Relaxed surfaces of Ti4AlN3 (P63/mmc)

Miller indices refer to the conventional cell with roughly a = 3.0 Å, c = 23.4 Å. A slab's termination, or an adsorbate's site, needn't be the most stable one. Unless it was free, the lattice is the bulk crystal's, which may come from another functional.

A (10-13) slab (10 Al, 30 N and 40 Ti atoms), relaxed in r2SCAN with the first 39 atoms held:
80
Lattice="2.9799 0 0 1.4899 24.6521 0 0 0 29.2977" pbc="T T F"
Ti 1.49 9.336 11.817
Ti 2.98 24.03 12.147
N 2.98 7.869 12.238
Ti 1.49 21.527 12.225
Ti 1.49 16.359 12.328
Ti 2.98 18.862 12.25
Ti 1.49 6.401 12.659
N 2.98 4.99 13.098
Al 1.49 13.694 13.259
Ti 2.98 11.299 13.372
N 2.98 22.398 13.42
N 2.98 17.181 13.506
N 1.49 19.789 13.463
Ti 1.49 3.628 13.553
Al 2.98 1.233 13.667
N 1.49 9.936 13.828
Ti 2.98 8.526 14.267
Ti 1.49 23.22 14.597
N 1.49 7.058 14.688
Ti 1.49 18.052 14.7
Ti 2.98 20.717 14.676
Ti 2.98 15.549 14.778
Ti 2.98 5.591 15.109
N 1.49 4.18 15.548
Al 2.98 12.884 15.709
Ti 1.49 10.488 15.823
N 2.98 18.979 15.913
N 1.49 21.587 15.87
Ti 2.98 2.818 16.003
N 1.49 16.371 15.956
Al 1.49 0.422 16.117
N 2.98 9.126 16.278
Ti 1.49 7.715 16.717
Ti 2.98 22.409 17.048
N 2.98 6.248 17.138
Ti 1.49 19.906 17.126
Ti 1.49 14.738 17.228
Ti 2.98 17.242 17.15
Ti 1.49 4.78 17.559
Ti 1.49 18.084 7.454
Ti 2.98 20.549 7.568
Al 1.49 15.245 8.413
Ti 2.98 12.841 8.598
N 2.98 18.788 8.594
N 1.49 21.475 8.555
N 1.49 11.5 8.847
Ti 2.98 10.126 9.457
N 1.49 8.666 9.754
Ti 1.49 19.665 9.799
Ti 2.98 17.157 9.875
Ti 2.98 22.255 9.876
Ti 2.98 7.294 10.322
N 1.49 5.82 10.557
Al 2.98 14.509 10.821
Ti 1.49 12.119 10.921
N 1.49 23.234 10.944
N 2.98 20.611 11.019
Ti 2.98 4.541 11.097
N 1.49 17.981 11.059
Al 1.49 2.114 11.281
N 2.98 10.735 11.371
N 2.98 3.383 18.004
Al 1.49 11.961 18.101
N 2.98 15.514 18.089
Ti 2.98 9.575 18.281
N 1.49 18.209 18.319
N 2.98 20.772 18.309
Ti 1.49 1.997 18.453
Al 1.49 24.265 18.549
N 1.49 8.293 18.815
Ti 2.98 6.823 19.053
Ti 2.98 19.115 19.453
Ti 1.49 21.612 19.523
N 1.49 5.455 19.621
Ti 2.98 3.999 19.916
N 1.49 2.632 20.526
Ti 2.98 1.296 20.777
N 1.49 19.835 20.782
Al 2.98 23.575 20.95
Ti 2.98 20.731 21.707
